Relaxed surfaces of NiTe (R-3m)

Miller indices refer to the conventional cell with roughly a = 3.9 Å, c = 19.9 Å. A slab's termination, or an adsorbate's site, needn't be the most stable one. Unless it was free, the lattice is the bulk crystal's, which may come from another functional.

A (0001) slab (4 Ni and 4 Te atoms), relaxed in r2SCAN:
8
Lattice="3.8104 0 0 -1.9052 3.2999 0 0 0 24.132" pbc="T T F"
Te 0 0 7.154
Ni 0 2.2 8.332
Ni 1.905 1.1 9.412
Te 0 0 10.588
Te 0 2.2 13.544
Ni 1.905 1.1 14.72
Ni 0 0 15.8
Te 0 2.2 16.978
